Relaxed surfaces of Na2CuIn3Hf3S12 (P-1)

Miller indices refer to the conventional cell with roughly a = 7.5 Å, b = 9.9 Å, c = 13.9 Å, alpha = 69.3°, beta = 74.5°, gamma = 79.1°. A slab's termination, or an adsorbate's site, needn't be the most stable one. Unless it was free, the lattice is the bulk crystal's, which may come from another functional.

A (001) slab (2 Cu, 6 Hf, 6 In, 4 Na and 24 S atoms), relaxed in r2SCAN+rVV10:
42
Lattice="7.438 0 0 1.8467 9.6921 0 0 0 26.4585" pbc="T T F"
Cu 4.687 4.904 7.803
S 4.66 2.739 8.296
S 0.943 2.801 8.331
S 2.819 5.955 8.399
S 6.529 5.957 8.453
S 4.708 9.082 8.45
S 8.367 9.1 8.517
Hf 6.528 3.729 9.743
Hf 2.796 3.751 9.718
In 0.974 0.534 9.793
Hf 4.639 7.005 9.835
In 4.687 0.437 9.932
In 8.422 7.12 10.076
S 2.825 1.685 11.249
S 0.936 4.809 11.231
S 4.644 4.783 11.209
S 6.558 1.711 11.311
S 2.918 8.022 11.451
S 6.443 7.969 11.496
Na 1.146 2.895 13.229
Na 6.364 5.773 13.23
Na 4.678 9.18 13.229
Na 8.397 9.18 13.229
S 4.592 0.646 15.008
S 1.067 0.698 14.962
S 8.39 6.956 15.147
S 2.866 3.884 15.25
S 6.574 3.859 15.228
S 4.685 6.982 15.209
In 6.526 1.548 16.383
In 2.823 8.23 16.526
Hf 2.871 1.662 16.624
Hf 0.982 4.938 16.716
Hf 4.714 4.916 16.741
In 6.536 8.133 16.665
S 8.427 9.26 17.942
S 0.981 2.711 18.006
S 4.649 9.277 18.008
S 4.691 2.712 18.059
S 6.567 5.867 18.127
S 2.85 5.929 18.162
Cu 2.823 3.763 18.656
